Relaxed crystal structures

Al17O21N3 (P1), relaxed in r2SCANh:
{"group": "P1", "cell": {"a": 5.641, "b": 7.902, "c": 9.618, "alpha": 66.23, "beta": 73, "gamma": 89.6}, "sites": [["Al", "1a", 0, 0, 0], ["Al", "1a", 0.0035, 0.9971, 0.5058], ["Al", "1a", 0.0825, 0.7013, 0.8335], ["Al", "1a", 0.1706, 0.1707, 0.6706], ["Al", "1a", 0.1808, 0.6571, 0.1637], ["Al", "1a", 0.263, 0.6251, 0.5082], ["Al", "1a", 0.3358, 0.3366, 0.8488], ["Al", "1a", 0.3516, 0.3309, 0.3305], ["Al", "1a", 0.4191, 0.0327, 0.1677], ["Al", "1a", 0.5026, 0.9963, 0.5071], ["Al", "1a", 0.5949, 0.9652, 0.8411], ["Al", "1a", 0.6522, 0.6619, 0.6832], ["Al", "1a", 0.6691, 0.659, 0.1627], ["Al", "1a", 0.7443, 0.3689, 0.5049], ["Al", "1a", 0.8244, 0.3296, 0.8465], ["Al", "1a", 0.8288, 0.8229, 0.3446], ["Al", "1a", 0.9232, 0.294, 0.1778], ["O", "1a", 0.0096, 0.2474, 0.002], ["O", "1a", 0.0146, 0.2392, 0.5028], ["O", "1a", 0.1457, 0.904, 0.1723], ["O", "1a", 0.168, 0.4164, 0.1891], ["O", "1a", 0.1677, 0.4046, 0.6834], ["O", "1a", 0.1695, 0.9243, 0.6611], ["O", "1a", 0.3205, 0.089, 0.843], ["O", "1a", 0.3271, 0.0814, 0.3427], ["O", "1a", 0.338, 0.5754, 0.8326], ["O", "1a", 0.3428, 0.5829, 0.3256], ["O", "1a", 0.4943, 0.7578, 0.0202], ["O", "1a", 0.5041, 0.2407, 0.9957], ["O", "1a", 0.662, 0.4175, 0.6836], ["O", "1a", 0.6679, 0.4206, 0.1813], ["O", "1a", 0.6804, 0.9111, 0.6661], ["O", "1a", 0.6897, 0.9046, 0.1726], ["O", "1a", 0.8415, 0.0676, 0.3467], ["O", "1a", 0.8401, 0.5764, 0.8218], ["O", "1a", 0.8478, 0.5951, 0.3259], ["O", "1a", 0.9981, 0.7589, 0.5003], ["O", "1a", 1.0001, 0.7456, 0.0137], ["N", "1a", 0.4824, 0.2356, 0.5062], ["N", "1a", 0.5238, 0.7584, 0.5059], ["N", "1a", 0.8614, 0.0944, 0.8358]]}

NbON (P21/c), relaxed in r2SCANh:
{"group": "P2_1/c", "cell": {"a": 4.971, "b": 5.026, "c": 5.18, "beta": 99.7}, "sites": [["Nb", "4e", 0.2077, 0.0483, 0.2805], ["O", "4e", 0.4393, 0.1783, 0.6501], ["N", "4e", 0.0539, 0.745, 0.5256]]}

SrAl2SiO3N2 (P212121), relaxed in r2SCANh:
{"group": "P2_12_12_1", "cell": {"a": 4.925, "b": 8.05, "c": 11.288}, "sites": [["Sr", "4a", 0.0156, 0.043, 0.1639], ["Al", "4a", 0.0032, 0.1632, 0.8382], ["Al", "4a", 0.0143, 0.4714, 0.0427], ["Si", "4a", 0.0033, 0.2979, 0.5747], ["O", "4a", 0.0453, 0.3464, 0.917], ["O", "4a", 0.1271, 0.2084, 0.6955], ["O", "4a", 0.152, 0.3691, 0.1678], ["N", "4a", 0.1689, 0.9805, 0.9045], ["N", "4a", 0.2097, 0.6566, 0.9923]]}

Zn2GaO2N (Cmc21), relaxed in r2SCANh:
{"group": "Cmc2_1", "cell": {"a": 9.588, "b": 5.581, "c": 5.215}, "sites": [["Zn", "8b", 0.1614, 0.1706, 0], ["Ga", "4a", 0, 0.3444, 0.4943], ["O", "8b", 0.16, 0.173, 0.6116], ["N", "4a", 0, 0.3436, 0.1333]]}

Zn2GaO2N (Cmc21), relaxed in r2SCANh:
{"group": "Cmc2_1", "cell": {"a": 3.199, "b": 16.729, "c": 5.193}, "sites": [["Zn", "4a", 0, 0.1152, 0], ["Zn", "4a", 0, 0.4438, 0.0108], ["Ga", "4a", 0, 0.7747, 0], ["O", "4a", 0, 0.1152, 0.39], ["O", "4a", 0, 0.446, 0.3913], ["N", "4a", 0, 0.7736, 0.3688]]}

BaBiO2(NO3) (Cm), relaxed in r2SCANh:
{"group": "Cm", "cell": {"a": 5.721, "b": 15.424, "c": 5.997, "beta": 89.38}, "sites": [["Ba", "4b", 0, 0.1522, 0], ["Bi", "4b", 0.0067, 0.3137, 0.4985], ["N", "2a", 0.0233, 0, 0.5329], ["N", "2a", 0.5403, 0, 0.029], ["O", "2a", -0.0707, 0, 0.7232], ["O", "2a", 0.7207, 0, 0.1439], ["O", "4b", 0.0697, 0.0701, 0.4415], ["O", "4b", 0.2579, 0.2503, 0.7204], ["O", "4b", 0.2558, 0.2485, 0.2768], ["O", "4b", 0.4525, 0.0703, -0.0283]]}

Au(NO2)(NO3)4 (P21/c), relaxed in r2SCANh:
{"group": "P2_1/c", "cell": {"a": 7.684, "b": 8.091, "c": 9.362, "beta": 118.02}, "sites": [["Au", "2a", 0, 0, 0], ["N", "2d", 0.5, 0, 0.5], ["N", "4e", 0.1374, 0.0696, 0.774], ["N", "4e", 0.3056, 0.7387, 0.6385], ["O", "4e", 0.0242, 0.5421, 0.2052], ["O", "4e", 0.1724, 0.1109, 0.9239], ["O", "4e", 0.2284, 0.1511, 0.7234], ["O", "4e", 0.2328, 0.6094, 0.6818], ["O", "4e", 0.2459, 0.7342, 0.9955], ["O", "4e", 0.3901, 0.0953, 0.4883], ["O", "4e", 0.4289, 0.6826, 0.2493]]}
